Relaxed structures: Pnma Ca3SiO(110) on I41/amd ZrSiO4(100)

1 cell of Ca3SiO(110) on 2 of ZrSiO4(100), with [001] along [010]; the film is strained by +4.3% and −0.7% in the plane and −0.6% along its normal. The learned potential PET-MAD placed the film on the substrate, for up to three pairs of terminations. DFT then relaxed up to 6 Å on each side of the interface, with the rest of the substrate held and the rest of the film rigid, and the same atoms of each slab alone.

The strained slab of Pnma Ca3SiO(110) alone (54 Ca, 18 O and 18 Si atoms), relaxed in r2SCAN+rVV10:
90
Lattice="0 6.6055 0 -11.9793 0 0 0 0 38.4" pbc="T T F"
Ca -0.524 1.325 7.229
Si -0.594 4.414 7.34
Ca -3.298 5.516 7.3
Ca -9.913 5.468 7.455
O -10.665 0.82 8.52
O -4.453 4.32 8.648
Ca -5.651 2.691 9.552
Ca -11.184 2.87 9.681
Ca -2.532 3.823 9.746
Si -2.731 0.811 9.805
Ca -8.752 0.822 9.904
Si -8.453 4.34 9.874
Ca -11.972 6.122 9.902
Ca -5.419 5.81 9.974
O -6.595 0.999 11.037
O -0.567 4.231 11.185
Ca -4.569 1.225 12.431
Ca -7.662 2.625 12.402
Si -10.532 1.025 12.485
Ca -1.333 2.473 12.497
Si -4.623 4.268 12.531
Ca -10.577 4.486 12.492
Ca -1.875 5.725 12.461
Ca -7.402 5.915 12.535
O -2.58 0.965 13.809
O -8.571 4.268 13.809
Ca -3.699 5.9 15.048
Ca -0.566 0.738 15.136
Si -6.55 0.941 15.131
Ca -6.57 4.042 15.146
Ca -9.789 2.736 15.151
Si -0.612 4.244 15.172
Ca -9.343 6.032 15.164
Ca -3.44 2.594 15.269
O -10.57 0.965 16.5
O -4.58 4.268 16.499
Ca -5.716 5.942 17.728
Ca -11.793 2.503 17.835
Si -8.549 4.29 17.825
Ca -2.586 4.489 17.845
Ca -11.351 5.802 17.847
Si -2.61 0.989 17.867
Ca -8.589 1.187 17.854
Ca -5.46 2.638 17.948
O -6.576 0.965 19.189
O -0.588 4.268 19.189
Ca -7.695 5.9 20.429
Ca -4.562 0.738 20.517
Si -10.546 0.941 20.511
Ca -1.805 2.736 20.531
Ca -10.566 4.042 20.527
Ca -1.36 6.032 20.544
Ca -7.436 2.594 20.65
Si -4.608 4.244 20.553
O -2.587 0.965 21.88
O -8.576 4.268 21.88
Ca -9.712 5.942 23.109
Si -6.605 0.989 23.247
Ca -0.605 1.187 23.235
Ca -3.81 2.503 23.216
Si -0.565 4.29 23.205
Ca -6.582 4.489 23.225
Ca -3.367 5.802 23.227
Ca -9.455 2.638 23.329
O -10.572 0.965 24.57
O -4.584 4.268 24.57
Si -8.565 4.258 25.834
Ca -11.691 5.9 25.809
Ca -8.544 0.692 25.944
Si -2.576 0.888 25.86
Ca -5.758 2.659 25.863
Ca -2.563 4.017 25.888
Ca -11.283 2.694 25.963
Ca -5.428 5.936 25.97
O -0.584 4.259 27.179
O -6.542 0.928 27.32
Ca -7.723 2.691 28.424
Ca -4.393 1.106 28.472
Ca -1.136 2.387 28.482
Si -4.692 4.204 28.456
Si -10.388 1.089 28.581
Ca -1.95 5.65 28.624
Ca -10.614 4.711 28.651
Ca -7.473 5.82 28.846
O -8.687 4.194 29.74
O -2.487 1.086 29.848
Ca -3.245 3.084 30.874
Si -0.58 4.104 31.004
Ca -9.839 2.962 31.072
Ca -0.685 0.554 31.153
